Mg3CdTa4Cu16 (P-43m)

This crystal was derived from MgHfCu4 (F-43m; itself a constructed crystal) by replacing Hf by Ta, then replacing 25% of the Mg by Cd in an ordered pattern.

Method
The geometry is from r2SCAN (VASP, 500 eV cutoff) under symmetry constraints. Values from PBEsol (VASP) and the machine-learned potential PET-OMAD-S follow a separate relaxation.

Computing times, on virtual CPUs of a shared Intel Xeon server
Method | k-points | One run
r2SCAN (VASP) | 5×5×5 | 3.3 min on 8 CPUs
PBEsol (VASP) | 5×5×5 | 3.6 min on 2 CPUs
PET-OMAD-S | n/a | under 1 s on 1 CPU
One run is the wall time to compute the 24-atom cell from scratch, at fixed geometry with those k-points, plus any analysis of its bands, orbitals and charges, which differs between methods.

The density of states is a broadened average over interpolated bands, and can be 20% or more from the value at the Fermi level itself.

Properties
Property | r2SCAN | PBEsol | PET-OMAD-S
Formation energy (eV/atom) | 0.114 | 0.103 | 0.073
Volume per atom (Å³) | 13.60 | 13.43 | 13.37
Bulk modulus (GPa) | n/a | n/a | 140
Density of states within 0.4 eV of E_F (states/eV per atom) | 0.62 | 0.67 | n/a

It has no band gap in r2SCAN, and the states at the Fermi level are mainly Ta d and Cu d.

Stability
At 0 K, PET-OMAD-S finds no imaginary vibration at the zone centre. In r2SCAN it is unstable against its elements.

Structure
The crystal is cubic, P-43m (No. 215), with a = 6.885 Å. Its sites are Cd 1a (0, 0, 0); Mg 3c (0, 1/2, 1/2); Cu 4e (0.375, 0.375, 0.625), 12i (0.126, 0.126, 0.623); Ta 4e (0.252, 0.252, 0.252).